Relaxed surfaces of YGaC (Cmcm)

Miller indices refer to the conventional cell with roughly a = 3.4 Å, b = 11.4 Å, c = 5.0 Å. A slab's termination, or an adsorbate's site, needn't be the most stable one. Unless it was free, the lattice is the bulk crystal's, which may come from another functional.

A (001) slab (4 C, 4 Ga and 4 Y atoms), relaxed in r2SCAN:
12
Lattice="3.4358 0 0 -1.7179 5.5467 0 0 0 22.8647" pbc="T T F"
Y 0 2.042 7.656
C 1.718 3.718 7.688
Ga 0 4.917 7.705
Ga 1.718 0.754 10.085
C 0 1.957 10.122
Y 1.718 3.702 10.224
Y 0 1.845 12.641
C 1.718 3.59 12.742
Ga 0 4.793 12.78
Ga 1.718 0.63 15.159
C 0 1.828 15.177
Y 1.718 3.505 15.209

A (001) slab with H added as an adsorbate (12 C, 12 Ga, 1 H and 12 Y atoms), relaxed in r2SCAN with the first 18 atoms held:
37
Lattice="-5.1536 5.5467 0 -5.1536 -5.5467 0 0 0 22.8647" pbc="T T F"
Y -5.154 -3.505 6.406
C -6.872 -1.828 6.438
C -3.436 -1.828 6.438
Y -6.872 2.042 6.406
Y -3.436 2.042 6.406
C -5.154 3.718 6.438
Ga -8.589 -0.63 6.455
Ga -5.154 -0.63 6.455
Ga -1.718 -0.63 6.455
Ga -8.589 0.754 8.835
Ga -5.154 0.754 8.835
Ga -1.718 0.754 8.835
C -5.154 -3.59 8.872
C -6.872 1.957 8.872
C -3.436 1.957 8.872
Y -6.872 -1.845 8.974
Y -3.436 -1.845 8.974
Y -5.154 3.702 8.974
Y -5.154 -3.688 11.413
Y -6.866 1.854 11.38
Y -3.441 1.854 11.38
C -6.867 -1.946 11.496
C -3.44 -1.946 11.496
Ga -8.597 -0.731 11.496
Ga -5.154 -0.73 11.494
Ga -1.71 -0.731 11.496
C -5.154 3.603 11.482
Y -6.913 -1.99 13.912
Y -3.394 -1.99 13.912
Ga -8.51 0.604 13.9
Ga -5.154 0.641 13.94
Ga -1.798 0.604 13.9
C -6.864 1.86 13.918
C -3.444 1.86 13.918
Y -5.154 3.533 13.945
C -5.154 -3.729 13.972
H -5.154 -3.549 15.08

A (001) slab with H added as an adsorbate (12 C, 12 Ga, 1 H and 12 Y atoms), relaxed in r2SCAN with the first 18 atoms held:
37
Lattice="-5.1536 5.5467 0 -5.1536 -5.5467 0 0 0 22.8647" pbc="T T F"
Y -5.154 -3.505 6.406
C -6.872 -1.828 6.438
C -3.436 -1.828 6.438
Y -6.872 2.042 6.406
Y -3.436 2.042 6.406
C -5.154 3.718 6.438
Ga -8.589 -0.63 6.455
Ga -5.154 -0.63 6.455
Ga -1.718 -0.63 6.455
Ga -8.589 0.754 8.835
Ga -5.154 0.754 8.835
Ga -1.718 0.754 8.835
C -5.154 -3.59 8.872
C -6.872 1.957 8.872
C -3.436 1.957 8.872
Y -6.872 -1.845 8.974
Y -3.436 -1.845 8.974
Y -5.154 3.702 8.974
Y -5.151 -3.687 11.401
Y -6.875 1.86 11.401
Y -3.436 1.851 11.387
C -6.871 -1.946 11.481
C -3.436 -1.925 11.498
Ga -8.589 -0.745 11.471
Ga -5.163 -0.727 11.498
Ga -1.709 -0.727 11.498
C -5.154 3.601 11.481
C -5.156 -3.642 13.938
Y -6.871 -2.018 13.938
Ga -5.175 0.66 13.946
Ga -1.697 0.66 13.946
Ga -8.589 0.806 13.866
C -3.436 1.84 13.92
C -6.869 1.904 13.938
Y -5.154 3.528 13.938
Y -3.436 -1.922 13.953
H -8.589 -0.597 14.792
